Relaxed structures: R-3m NaErS2(0001) on P-3m1 Ag2BaS2(0001)

4 cells of NaErS2(0001) on 3 of Ag2BaS2(0001), with [11-20] along [1-100]; the film is strained by −3.7% and −3.7% in the plane and +2.9% along its normal. The learned potential PET-MAD placed the film on the substrate, for up to three pairs of terminations. DFT then relaxed up to 6 Å on each side of the interface, with the rest of the substrate held and the rest of the film rigid, and the same atoms of each slab alone.

The interface (24 Ag, 12 Ba, 12 Er, 12 Na and 48 S atoms), relaxed in r2SCAN+rVV10:
108
Lattice="0 7.5389 0 -6.5289 -3.7695 0 0 0 61.44" pbc="T T F"
Ag -6.527 1.256 6.874
Ag -2.175 1.256 6.874
Ag -4.351 5.025 6.874
S -6.527 -1.257 7.347
S -4.351 2.513 7.347
S -2.175 6.282 7.347
Ba -4.35 0 9.276
Ba -6.527 3.77 9.276
Ba -2.174 3.77 9.276
S -6.526 1.255 11.119
S -2.174 1.255 11.119
S -4.35 5.025 11.119
Ag -2.176 -1.256 12.003
Ag -4.353 2.513 12.003
Ag 0 2.513 12.003
Ag -4.353 -2.513 13.783
Ag -2.176 1.256 13.783
Ag 0 5.026 13.783
S -2.176 -1.256 14.651
S -4.353 2.513 14.651
S 0 2.513 14.651
Ba -4.353 0 16.494
Ba 0 0 16.494
Ba -2.176 3.769 16.494
S -4.353 -2.513 18.337
S -2.176 1.256 18.337
S 0 5.026 18.337
Ag -2.176 -1.256 19.206
Ag -4.353 2.513 19.206
Ag 0 2.513 19.206
Ag -4.353 -2.513 20.986
Ag -2.176 1.256 20.986
Ag 0 5.026 20.986
S -2.176 -1.256 21.854
S -4.353 2.513 21.854
S 0 2.513 21.854
Ba -4.353 0 23.697
Ba 0 0 23.697
Ba -2.176 3.769 23.697
S -4.353 -2.513 25.54
S -2.176 1.256 25.54
S 0 5.026 25.54
Ag -2.176 -1.256 26.409
Ag -4.353 2.513 26.409
Ag 0 2.513 26.409
Ag -4.353 -2.513 28.189
Ag -2.176 1.256 28.189
Ag 0 5.026 28.189
S -2.171 6.263 29.041
S -4.346 2.524 29.063
S -0.02 2.51 29.071
Ba -4.328 -0.017 30.847
Ba -0.023 7.511 30.919
Ba -2.196 3.808 30.966
S -4.433 -2.503 32.709
S -6.371 1.225 32.794
S -2.222 1.249 32.819
Ag -0.033 2.505 33.405
Na -4.164 2.811 34.371
Na -3.915 -0.669 34.634
Ag -0.964 0.169 34.621
Ag -1.179 4.806 34.791
S -6.195 -0.794 36.434
S -2.982 4.874 36.443
S -2.955 1.121 36.485
S -6.168 2.994 36.465
Er -5.123 -2.647 38.028
Er -1.851 -0.767 37.998
Er -5.122 1.089 38.01
Er -1.843 2.991 37.977
S -4.028 2.993 39.55
S -4.021 -0.779 39.568
S -0.771 1.11 39.559
S -0.773 4.879 39.552
Na -6.207 -0.777 41.371
Na -2.942 1.107 41.371
Na -6.207 2.992 41.371
Na -2.942 4.877 41.371
S -5.119 -2.662 43.18
S -1.854 -0.777 43.18
S -5.119 1.107 43.18
S -1.854 2.992 43.18
Er -4.029 -0.777 44.741
Er -0.765 1.107 44.741
Er -4.029 2.992 44.741
Er -0.765 4.877 44.741
S -6.207 -0.778 46.301
S -2.942 1.107 46.301
S -6.207 2.992 46.301
S -2.942 4.877 46.301
Na -5.119 -2.662 48.109
Na -1.854 -0.777 48.109
Na -5.119 1.107 48.109
Na -1.854 2.992 48.109
S -4.042 -0.777 49.916
S -0.756 1.107 49.904
S -4.042 2.992 49.916
S -0.756 4.877 49.904
Er -6.222 -0.781 51.506
Er -2.926 1.105 51.492
Er -6.222 2.989 51.506
Er -2.926 4.874 51.492
S -5.134 -2.663 53.106
S -1.836 -0.777 53.074
S -5.134 1.106 53.106
S -1.836 2.992 53.074
Na -4.006 -0.779 54.522
Na -4.006 2.99 54.522

The strained slab of R-3m NaErS2(0001) alone (12 Er, 12 Na and 24 S atoms), relaxed in r2SCAN+rVV10:
48
Lattice="0 7.5389 0 -6.5289 -3.7695 0 0 0 33.6" pbc="T T F"
Na -4.057 -0.801 7.071
Na -4.057 2.968 7.071
S -6.229 -0.801 8.514
S -2.926 1.084 8.486
S -6.229 2.969 8.514
S -2.926 4.853 8.486
Er -5.14 -2.686 10.061
Er -1.84 -0.801 10.056
Er -5.14 1.083 10.061
Er -1.84 2.968 10.056
S -4.025 -0.801 11.608
S -0.779 1.084 11.616
S -4.025 2.968 11.608
S -0.779 4.853 11.616
Na -6.21 -0.801 13.43
Na -2.946 1.084 13.43
Na -6.21 2.968 13.43
Na -2.946 4.853 13.43
S -5.122 -2.686 15.239
S -1.858 -0.801 15.239
S -5.122 1.084 15.239
S -1.858 2.968 15.239
Er -4.033 -0.801 16.799
Er -0.768 1.084 16.799
Er -4.033 2.968 16.799
Er -0.768 4.853 16.799
S -6.21 -0.801 18.359
S -2.945 1.083 18.359
S -6.21 2.968 18.359
S -2.945 4.853 18.359
Na -5.122 -2.686 20.167
Na -1.858 -0.801 20.167
Na -5.122 1.084 20.167
Na -1.858 2.968 20.167
S -4.045 -0.801 21.974
S -0.759 1.083 21.962
S -4.045 2.969 21.974
S -0.759 4.853 21.962
Er -2.929 1.081 23.55
Er -2.929 4.85 23.55
Er -6.226 -0.804 23.564
Er -6.226 2.965 23.564
S -1.839 -0.801 25.132
S -1.839 2.968 25.132
S -5.137 -2.687 25.164
S -5.137 1.083 25.164
Na -4.009 -0.803 26.58
Na -4.009 2.966 26.58
